Relaxed structures from a DFT study of W on Ta's site in TaN (P-6m2)

They can include metastable forms and reference structures, such as a clean host or a free molecule. Learned potentials proposed many of the starting structures, and made any amorphous part.

A periodic cell (N48Ta47W), relaxed in PBEsol:
96
Lattice="0 -10.1294 0 -8.7723 5.0647 0 0 0 -11.4834" pbc="T T T"
N 0 -8.446 -10.053
N -4.388 -5.91 -10.052
N -1.457 -5.907 -10.053
N -5.848 -3.382 -10.053
N -2.919 -3.374 -10.053
N -7.31 -0.843 -10.052
N -4.39 -0.842 -10.053
N -1.46 -0.845 -10.052
N -8.762 1.694 -10.065
N -5.857 1.694 -10.064
N -2.928 1.691 -10.053
N -7.31 4.209 -10.065
Ta -4.387 -7.594 -8.614
Ta -1.462 -7.597 -8.615
Ta -5.846 -5.067 -8.614
Ta -2.922 -5.064 -8.614
Ta -7.31 -2.535 -8.614
Ta -4.386 -2.533 -8.615
Ta -1.461 -2.53 -8.614
Ta -8.769 -0.001 -8.615
Ta -5.851 -0.001 -8.614
Ta -2.926 0.001 -8.615
Ta -0.002 -0.002 -8.614
Ta -7.31 2.532 -8.616
N 0 -8.443 -7.18
N -4.386 -5.909 -7.179
N -1.461 -5.908 -7.18
N -5.848 -3.378 -7.18
N -2.923 -3.376 -7.179
N -7.31 -0.845 -7.179
N -4.387 -0.844 -7.18
N -1.462 -0.844 -7.179
N -8.769 1.69 -7.182
N -5.851 1.69 -7.182
N -2.925 1.689 -7.179
N -7.31 4.217 -7.182
Ta -1.462 -7.597 -5.743
Ta -5.848 -5.066 -5.743
Ta -2.923 -5.064 -5.743
Ta -7.31 -2.534 -5.743
Ta -4.386 -2.533 -5.743
Ta -1.461 -2.532 -5.742
Ta -8.771 0 -5.743
Ta -5.849 0 -5.743
Ta -2.925 0 -5.743
Ta 0 -0.001 -5.743
Ta -7.31 2.532 -5.742
Ta -4.387 2.533 -5.742
N 0 -8.443 -4.306
N -4.385 -5.909 -4.306
N -1.461 -5.908 -4.306
N -5.848 -3.378 -4.305
N -2.923 -3.376 -4.305
N -7.31 -0.845 -4.307
N -4.387 -0.844 -4.306
N -1.462 -0.844 -4.306
N -8.769 1.69 -4.303
N -5.851 1.69 -4.303
N -2.925 1.689 -4.306
N -7.31 4.217 -4.303
Ta -4.387 -7.594 -2.87
Ta -1.462 -7.597 -2.87
Ta -5.846 -5.067 -2.871
Ta -2.922 -5.064 -2.871
Ta -7.31 -2.535 -2.871
Ta -4.386 -2.533 -2.87
Ta -1.461 -2.53 -2.871
Ta -8.769 -0.001 -2.871
Ta -5.851 -0.001 -2.871
Ta -2.926 0.001 -2.871
Ta -0.002 -0.002 -2.871
Ta -7.31 2.532 -2.869
N 0 -8.446 -1.432
N -4.388 -5.91 -1.433
N -1.457 -5.907 -1.432
N -5.848 -3.381 -1.432
N -2.919 -3.374 -1.432
N -7.31 -0.843 -1.434
N -4.39 -0.842 -1.432
N -1.46 -0.845 -1.433
N -8.762 1.694 -1.42
N -5.857 1.694 -1.421
N -2.928 1.691 -1.432
N -7.31 4.21 -1.42
Ta -1.462 -7.597 -0.001
Ta -5.853 -5.071 -0.001
Ta -2.922 -5.064 -0.001
Ta -7.31 -2.534 -0.001
Ta -4.386 -2.532 -0.001
Ta -1.455 -2.534 -0.001
Ta -8.77 0.007 -0.001
Ta -5.85 0.007 -0.001
Ta -2.926 0.001 -0.001
W -7.31 2.532 -0.001
Ta -4.393 2.53 -0.001
Ta -8.767 5.059 -0.001
